Relaxed structures from a DFT study of these cases:
- MoCl5 adsorbed on a full inhibitor layer of trimethoxy(propyl)silane (bound by Si(nPr)(OMe)3 + H* → SiC5H13O2* + CH4O; 2.5 per nm²) on amorphous HfO2 with 6.7 OH per nm²
- the reaction [C5H13O2Si]* + MoCl5 → Cl* + [C5H13O2Si]MoCl4* at a full inhibitor layer of trimethoxy(propyl)silane (bound by Si(nPr)(OMe)3 + H* → SiC5H13O2* + CH4O; 2.5 per nm²) on amorphous HfO2 with 6.7 OH per nm²
- the reaction MoCl5 → MoCl4* + Cl* at a full inhibitor layer of trimethoxy(propyl)silane (bound by Si(nPr)(OMe)3 + H* → SiC5H13O2* + CH4O; 2.5 per nm²) on amorphous HfO2 with 6.7 OH per nm²
- the reaction O-H* + MoCl5 → O-MoCl4* + HCl at a full inhibitor layer of trimethoxy(propyl)silane (bound by Si(nPr)(OMe)3 + H* → SiC5H13O2* + CH4O; 2.5 per nm²) on amorphous HfO2 with 6.7 OH per nm²
- MoCl5 adsorbed on a full inhibitor layer of trimethoxy(propyl)silane (bound by Si(nPr)(OMe)3 + H* → SiC5H13O2* + CH4O; 2.5 per nm²), less one molecule per cell, on amorphous HfO2 with 6.7 OH per nm²
- the reaction O-H* + MoCl5 → O-MoCl4* + HCl at a full inhibitor layer of trimethoxy(propyl)silane (bound by Si(nPr)(OMe)3 + H* → SiC5H13O2* + CH4O; 2.5 per nm²), less one molecule per cell, on amorphous HfO2 with 6.7 OH per nm²
- the reaction O-[C5H13O2Si]* + MoCl5 → O-MoCl4* + [C5H13O2Si]Cl* at a full inhibitor layer of trimethoxy(propyl)silane (bound by Si(nPr)(OMe)3 + H* → SiC5H13O2* + CH4O; 2.5 per nm²), less one molecule per cell, on amorphous HfO2 with 6.7 OH per nm²

They can include metastable forms and reference structures, such as a clean host or a free molecule. Learned potentials proposed many of the starting structures, and made any amorphous part.

A slab (C10Cl4H37Hf28MoO67Si2, net moment 1 μB), relaxed in r2SCAN+rVV10 with the first 49 atoms held:
149
Lattice="11.0452 0 0 -0.3012 10.8186 0 0 0 30" pbc="T T F"
H 3.936 6.808 6
O 4.147 7.473 6.655
H 0.503 1.544 7.021
H 2.618 3.776 7.005
O 1.034 0.885 7.479
O 1.971 3.436 7.627
H 6.892 8.544 7.691
O 1.544 9.102 7.87
O 9.528 8.735 8.066
Hf 3.057 7.979 8.209
H 4.377 10.627 8.22
O 2.018 6.307 8.3
O 4.565 9.685 8.312
O 6.901 8.257 8.61
Hf -0.088 9.996 8.559
O 10.165 4.413 8.75
Hf 2.333 1.742 8.914
O 4.261 1.958 8.916
Hf 1.026 4.792 8.981
H 6.879 6.044 8.958
O 9.872 0.572 9.287
O 6.962 5.309 9.578
O 7.571 2.533 9.751
Hf 8.725 8.243 9.782
O 1.72 0.124 9.932
Hf 5.617 9.168 10.042
O 1.548 3.061 10.13
Hf 8.717 4.309 10.109
O 3.958 7.954 10.117
Hf 5.618 2.347 10.356
O 9.403 6.454 10.389
O 10.53 9.066 10.431
O 5.564 0.263 10.567
Hf 8.797 1.012 10.78
O 7.66 9.826 10.836
O 0.983 5.385 10.872
O 5.046 4.194 10.951
O 6.887 7.56 10.973
O 9.74 2.813 11.216
Hf 6.206 5.764 11.69
O 1.466 8.172 11.661
Hf 0.733 10.249 11.7
Hf -0.152 6.857 11.828
Hf 0.517 3.438 11.92
O 7.726 4.499 11.956
O 4.279 2.079 12.061
O 6.846 1.814 12.203
Hf 3.387 7.977 12.179
O 5.192 9.052 12.168
O 9.945 0.152 12.27
O 0.96 1.464 12.322
O 4.162 6.106 12.332
O 10.305 5.025 12.589
O 2.827 10.175 12.581
Hf 5.159 0.316 12.667
Hf 3.985 4.023 12.687
O 9.415 8.082 12.779
Hf 7.381 8.675 12.763
O 2.092 3.744 13.204
O 6.768 6.857 13.482
O 6.658 10.434 13.531
O 5.67 4.136 13.64
Hf 7.438 3.106 13.66
O 0.463 9.888 13.718
O 0.421 6.838 13.885
Hf 10.774 1.05 13.989
O 10.946 3.141 14.249
O 3.069 8.084 14.228
O 8.835 1.715 14.268
O 4.359 0.452 14.552
Hf 10.224 5.14 14.57
O 8.265 4.712 14.724
Hf 10.182 8.578 14.734
Hf 2.28 10.136 14.715
H 5.678 4.993 14.801
O 7.98 8.753 14.832
O 1.581 1.185 15.021
O 3.23 4.977 15.072
Hf 7.91 0.118 15.163
O 6.544 1.857 15.172
Hf 1.822 3.322 15.208
Hf 1.978 6.793 15.355
O 9.643 10.509 15.392
Hf 7.44 6.718 15.462
O 9.5 6.833 15.598
O 5.784 5.459 15.703
O 0.811 5.054 15.793
O 1.011 8.536 15.827
O 3.56 2.768 16.182
Hf 4.981 1.289 16.337
O 3.136 10.392 16.643
O 6.258 10.608 16.71
O 6.462 7.9 16.802
H 8.457 3.6 16.926
Hf 4.346 4.699 16.865
H 6.205 9.631 16.907
H 9.765 4.83 17.065
O 3.108 6.501 17.093
H 5.774 7.477 17.335
O 5.581 3.038 17.479
C 8.843 4.445 17.499
O 7.875 5.507 17.533
H 0.089 10.327 17.493
Cl 0.586 2.778 17.724
H 3.356 7.216 17.703
H 6.263 3.157 18.156
Si 3.045 10.225 18.238
O 5.358 5.715 18.363
H 0.31 8.847 18.387
O 4.428 0.672 18.523
H 9.106 4.121 18.501
C 0.2 9.929 18.504
O 3.717 8.779 18.641
O 3.089 4.037 18.694
H 9.102 9.825 18.822
Si 6.863 5.609 18.892
Cl 0.298 5.965 19.003
C 1.465 10.53 19.136
H 1.644 0.795 19.19
C 9.99 10.244 19.306
H 10.152 0.506 19.395
Mo 1.609 4.177 19.508
O 6.988 4.137 19.642
H 8.444 7.312 19.608
H 4.954 2.238 19.747
H 6.8 7.881 19.682
C 4.825 1.159 19.809
H 4.122 7.249 19.93
C 3.593 8.2 19.948
C 7.442 7.031 19.95
H 5.766 0.688 20.102
H 2.546 8.016 20.195
H 1.565 10.191 20.175
H 8.229 2.647 20.318
H 10.047 9.831 20.318
H 4.053 0.932 20.548
C 7.938 3.666 20.586
H 8.841 4.282 20.614
H 4.04 8.85 20.706
Cl 0.818 2.576 20.945
Cl 2.412 5.304 21.371
C 7.447 6.837 21.474
H 7.492 3.659 21.584
H 5.719 5.51 21.571
H 8.209 6.103 21.747
H 5.352 7.191 21.919
H 7.764 7.772 21.948
C 6.104 6.412 22.054
H 6.179 6.212 23.124

A slab (C10H38Hf28O67Si2), relaxed in r2SCAN+rVV10 with the first 49 atoms held:
145
Lattice="11.0452 0 0 -0.3012 10.8186 0 0 0 30" pbc="T T F"
H 3.936 6.808 6
O 4.147 7.473 6.655
H 0.503 1.544 7.021
H 2.618 3.776 7.005
O 1.034 0.885 7.479
O 1.971 3.436 7.627
H 6.892 8.544 7.691
O 1.544 9.102 7.87
O 9.528 8.735 8.066
Hf 3.057 7.979 8.209
H 4.377 10.627 8.22
O 2.018 6.307 8.3
O 4.565 9.685 8.312
O 6.901 8.257 8.61
Hf -0.088 9.996 8.559
O 10.165 4.413 8.75
Hf 2.333 1.742 8.914
O 4.261 1.958 8.916
Hf 1.026 4.792 8.981
H 6.879 6.044 8.958
O 9.872 0.572 9.287
O 6.962 5.309 9.578
O 7.571 2.533 9.751
Hf 8.725 8.243 9.782
O 1.72 0.124 9.932
Hf 5.617 9.168 10.042
O 1.548 3.061 10.13
Hf 8.717 4.309 10.109
O 3.958 7.954 10.117
Hf 5.618 2.347 10.356
O 9.403 6.454 10.389
O 10.53 9.066 10.431
O 5.564 0.263 10.567
Hf 8.797 1.012 10.78
O 7.66 9.826 10.836
O 0.983 5.385 10.872
O 5.046 4.194 10.951
O 6.887 7.56 10.973
O 9.74 2.813 11.216
Hf 6.206 5.764 11.69
O 1.466 8.172 11.661
Hf 0.733 10.249 11.7
Hf -0.152 6.857 11.828
Hf 0.517 3.438 11.92
O 7.726 4.499 11.956
O 4.279 2.079 12.061
O 6.846 1.814 12.203
Hf 3.387 7.977 12.179
O 5.192 9.052 12.168
O 9.962 0.162 12.262
O 0.981 1.477 12.338
O 4.17 6.116 12.328
O 10.298 5.03 12.59
O 2.811 10.182 12.56
Hf 5.16 0.307 12.65
Hf 4 4.009 12.724
O 9.414 8.096 12.776
Hf 7.385 8.681 12.753
O 2.082 3.826 13.177
O 6.78 6.862 13.483
O 6.685 10.449 13.492
Hf 7.458 3.128 13.633
O 5.73 4.213 13.592
O 0.461 9.908 13.725
O 0.394 6.862 13.899
Hf 10.793 1.074 13.99
O 8.858 1.736 14.243
O 3.022 8.115 14.241
O -0.074 3.159 14.261
O 4.425 0.263 14.551
Hf 10.209 5.146 14.571
Hf 10.161 8.595 14.734
Hf 2.27 10.11 14.723
O 8.267 4.696 14.785
H 5.697 4.999 14.785
O 7.971 8.768 14.834
O 3.175 5.153 14.995
Hf 7.926 0.132 15.128
O 1.568 1.228 15.081
O 6.578 1.866 15.16
Hf 1.871 3.335 15.199
Hf 1.921 6.807 15.356
O 9.644 10.528 15.39
O 3.874 2.821 15.482
Hf 7.408 6.719 15.453
O 9.469 6.848 15.606
O 5.767 5.449 15.7
O 0.735 5.068 15.832
O 0.97 8.589 15.863
Hf 4.99 1.296 16.228
O 3.027 10.537 16.663
O 6.298 10.628 16.679
Hf 4.212 4.696 16.762
O 6.381 7.905 16.769
H 6.21 9.653 16.863
H 8.762 3.786 17.164
O 2.972 6.491 17.153
H 5.659 7.455 17.227
H 0.422 0.066 17.253
O 2.343 3.696 17.316
H 9.81 5.228 17.368
O 5.255 2.989 17.552
H 1.686 4.328 17.631
O 7.792 5.563 17.61
C 8.932 4.7 17.739
H 3.262 7.135 17.808
H 10.685 2.303 17.971
H 9.378 1.116 18.103
C 0.334 0.285 18.318
H 5.812 3.106 18.334
O 5.19 5.686 18.306
Si 2.837 10.491 18.257
O 4.579 0.466 18.541
C 10.358 1.401 18.499
H 1.95 1.687 18.589
H 1.063 8.082 18.697
H 9.107 4.43 18.781
H 10.707 10.185 18.784
C 1.709 0.659 18.893
Si 6.676 5.629 18.874
O 2.927 8.985 18.905
H 7.852 7.67 19.376
C 1.796 8.319 19.473
H 5.444 8.329 19.526
H 10.229 1.665 19.553
H 6.242 0.867 19.652
O 6.828 4.166 19.652
C 5.159 0.832 19.782
H 2.152 7.393 19.926
H 1.686 0.666 19.991
C 7.146 7.072 19.962
H 4.798 1.815 20.098
H 1.325 8.933 20.245
C 5.974 7.957 20.407
H 4.924 0.087 20.547
H 4.559 6.368 20.808
H 7.7 6.724 20.843
C 7.451 3.909 20.894
H 8.482 4.28 20.922
H 6.367 8.839 20.925
H 7.475 2.829 21.048
C 4.991 7.233 21.317
H 4.17 7.889 21.615
H 6.896 4.37 21.717
H 5.485 6.88 22.227

A slab (C10Cl5H38Hf28MoO67Si2, net moment 1 μB), relaxed in r2SCAN+rVV10 with the first 49 atoms held:
151
Lattice="11.0452 0 0 -0.3012 10.8186 0 0 0 30" pbc="T T F"
H 3.936 6.808 6
O 4.147 7.473 6.655
H 0.503 1.544 7.021
H 2.618 3.776 7.005
O 1.034 0.885 7.479
O 1.971 3.436 7.627
H 6.892 8.544 7.691
O 1.544 9.102 7.87
O 9.528 8.735 8.066
Hf 3.057 7.979 8.209
H 4.377 10.627 8.22
O 2.018 6.307 8.3
O 4.565 9.685 8.312
O 6.901 8.257 8.61
Hf -0.088 9.996 8.559
O 10.165 4.413 8.75
Hf 2.333 1.742 8.914
O 4.261 1.958 8.916
Hf 1.026 4.792 8.981
H 6.879 6.044 8.958
O 9.872 0.572 9.287
O 6.962 5.309 9.578
O 7.571 2.533 9.751
Hf 8.725 8.243 9.782
O 1.72 0.124 9.932
Hf 5.617 9.168 10.042
O 1.548 3.061 10.13
Hf 8.717 4.309 10.109
O 3.958 7.954 10.117
Hf 5.618 2.347 10.356
O 9.403 6.454 10.389
O 10.53 9.066 10.431
O 5.564 0.263 10.567
Hf 8.797 1.012 10.78
O 7.66 9.826 10.836
O 0.983 5.385 10.872
O 5.046 4.194 10.951
O 6.887 7.56 10.973
O 9.74 2.813 11.216
Hf 6.206 5.764 11.69
O 1.466 8.172 11.661
Hf 0.733 10.249 11.7
Hf -0.152 6.857 11.828
Hf 0.517 3.438 11.92
O 7.726 4.499 11.956
O 4.279 2.079 12.061
O 6.846 1.814 12.203
Hf 3.387 7.977 12.179
O 5.192 9.052 12.168
O 9.942 0.171 12.27
O 0.966 1.478 12.322
O 4.176 6.119 12.333
O 10.29 5.04 12.585
O 2.794 10.19 12.556
Hf 5.169 0.307 12.653
Hf 4.021 3.993 12.764
O 9.404 8.109 12.798
Hf 7.38 8.673 12.764
O 2.081 3.887 13.148
O 6.796 6.844 13.478
O 6.702 10.442 13.513
Hf 7.464 3.125 13.61
O 5.774 4.27 13.59
O 0.443 9.916 13.722
O 0.415 6.866 13.893
Hf 10.769 1.066 13.974
O -0.081 3.157 14.216
O 3.022 8.126 14.248
O 8.844 1.738 14.305
O 4.445 0.148 14.548
Hf 10.243 5.153 14.565
Hf 10.159 8.609 14.738
Hf 2.251 10.12 14.745
O 8.283 4.712 14.803
H 5.73 4.98 14.814
O 7.906 8.727 14.901
O 1.582 1.243 14.993
O 6.502 1.847 15.015
O 3.179 5.215 14.987
Hf 1.853 3.337 15.141
Hf 7.886 0.148 15.175
O 3.893 2.891 15.225
Hf 7.48 6.639 15.423
Hf 1.925 6.829 15.374
O 9.6 10.518 15.373
O 9.517 6.842 15.571
O 5.799 5.43 15.743
O 0.752 5.057 15.818
O 0.973 8.634 15.846
Hf 4.902 1.377 16.125
Hf 4.185 4.714 16.719
O 2.99 10.795 16.697
O 6.568 0.057 16.809
H 0.589 1.385 17.035
O 6.48 7.683 17.038
H 5.878 8.435 17.023
O 3.053 6.526 17.139
O 2.402 3.58 17.205
H 8.78 4.258 17.19
O 5.167 2.975 17.44
O 7.844 6.026 17.588
H 1.744 4.063 17.719
H 9.017 8.676 17.718
H 6.218 10.407 17.665
H 10.833 0.038 17.758
H 3.172 7.131 17.889
C 0.252 0.999 17.998
H 9.378 2.033 17.953
C 8.743 5.001 17.988
H 9.749 5.406 18.147
H 5.578 2.958 18.332
Si 2.603 10.618 18.278
H 0.389 8.773 18.353
C 10.261 1.942 18.595
O 4.956 5.412 18.595
Si 7.242 7.35 18.587
O 2.434 9.023 18.621
H 10.681 2.944 18.73
C 8.827 8.341 18.75
O 4.287 0.395 18.933
C 1.47 0.808 18.9
H 8.382 4.507 18.889
H 1.272 7.379 19.001
H 9.648 7.645 18.954
C 1.187 8.466 19.029
H 1.903 1.79 19.123
Cl 5.839 8.881 19.33
H 8.186 10.303 19.373
H 9.901 10.022 19.522
H 9.919 1.601 19.575
C 8.926 9.558 19.677
H 1.159 0.402 19.873
O 6.931 6.356 19.975
H 0.945 8.757 20.056
Cl 6.362 3.229 20.195
Mo 4.941 5.204 20.346
C 4.426 0.427 20.364
H 8.971 6.396 20.428
Cl 3.099 3.851 20.527
H 5.479 0.545 20.601
H 3.874 1.272 20.775
Cl 3.571 7.011 20.818
H 3.77 10.306 20.798
C 8.031 6.094 20.883
H 8.054 5.028 21.095
C 8.77 9.281 21.165
H 7.782 8.884 21.402
H 9.522 8.572 21.52
H 8.896 10.204 21.734
H 7.877 6.65 21.803
Cl 5.627 5.292 22.568
